Relaxed structures: Bi2Te2Se on GeI2

In the stack, the two sheets are strained by up to about 3% to share a cell.

The stack (Bi14Ge7I14Se7Te14), relaxed in r2SCAN+rVV10:
56
Lattice="11.2643 0 0 -5.6321 9.7551 0 0 0 28.4935" pbc="T T F"
I 4.824 0.93 7.012
I 0.804 2.323 7.014
I 8.049 3.713 7.012
I 4.025 5.114 7.013
I -0.001 6.503 7.017
I -4.022 7.898 7.014
I 3.217 9.288 7.013
Ge 0.001 0.002 8.74
Ge 3.216 2.783 8.749
Ge -0.805 4.182 8.748
Ge 6.432 5.577 8.747
Ge 2.414 6.968 8.747
Ge -1.607 8.36 8.745
Ge 7.246 1.394 8.752
I 2.406 0.483 10.463
I 9.638 1.849 10.482
I 5.636 3.252 10.503
I 1.603 4.644 10.501
I -2.402 6.049 10.489
I 4.84 7.417 10.463
I 0.806 8.825 10.499
Te 6.75 1.102 14.212
Te -0.481 2.5 14.227
Te 3.528 3.885 14.214
Te 7.541 5.276 14.221
Te 0.308 6.671 14.21
Te 4.324 8.079 14.242
Te -2.903 9.446 14.241
Bi 0.309 0.173 16.012
Bi 4.337 1.566 15.999
Bi 8.354 2.955 15.996
Bi 1.117 4.353 15.994
Bi 5.137 5.741 16.001
Bi -2.1 7.133 16.001
Bi 1.914 8.533 15.998
Se 9.159 0.635 17.868
Se 1.923 2.029 17.869
Se 5.944 3.422 17.865
Se -1.297 4.812 17.874
Se 2.724 6.212 17.875
Se 6.747 7.602 17.87
Se -0.499 8.996 17.871
Bi 6.747 1.098 19.744
Bi -0.495 2.495 19.742
Bi 3.527 3.887 19.742
Bi 7.553 5.28 19.742
Bi 0.31 6.672 19.74
Bi 4.333 8.066 19.742
Bi -2.909 9.46 19.742
Te 0.31 0.17 21.515
Te 4.333 1.564 21.514
Te 8.356 2.957 21.514
Te 1.115 4.351 21.515
Te 5.138 5.744 21.514
Te -2.105 7.137 21.514
Te 1.919 8.532 21.515
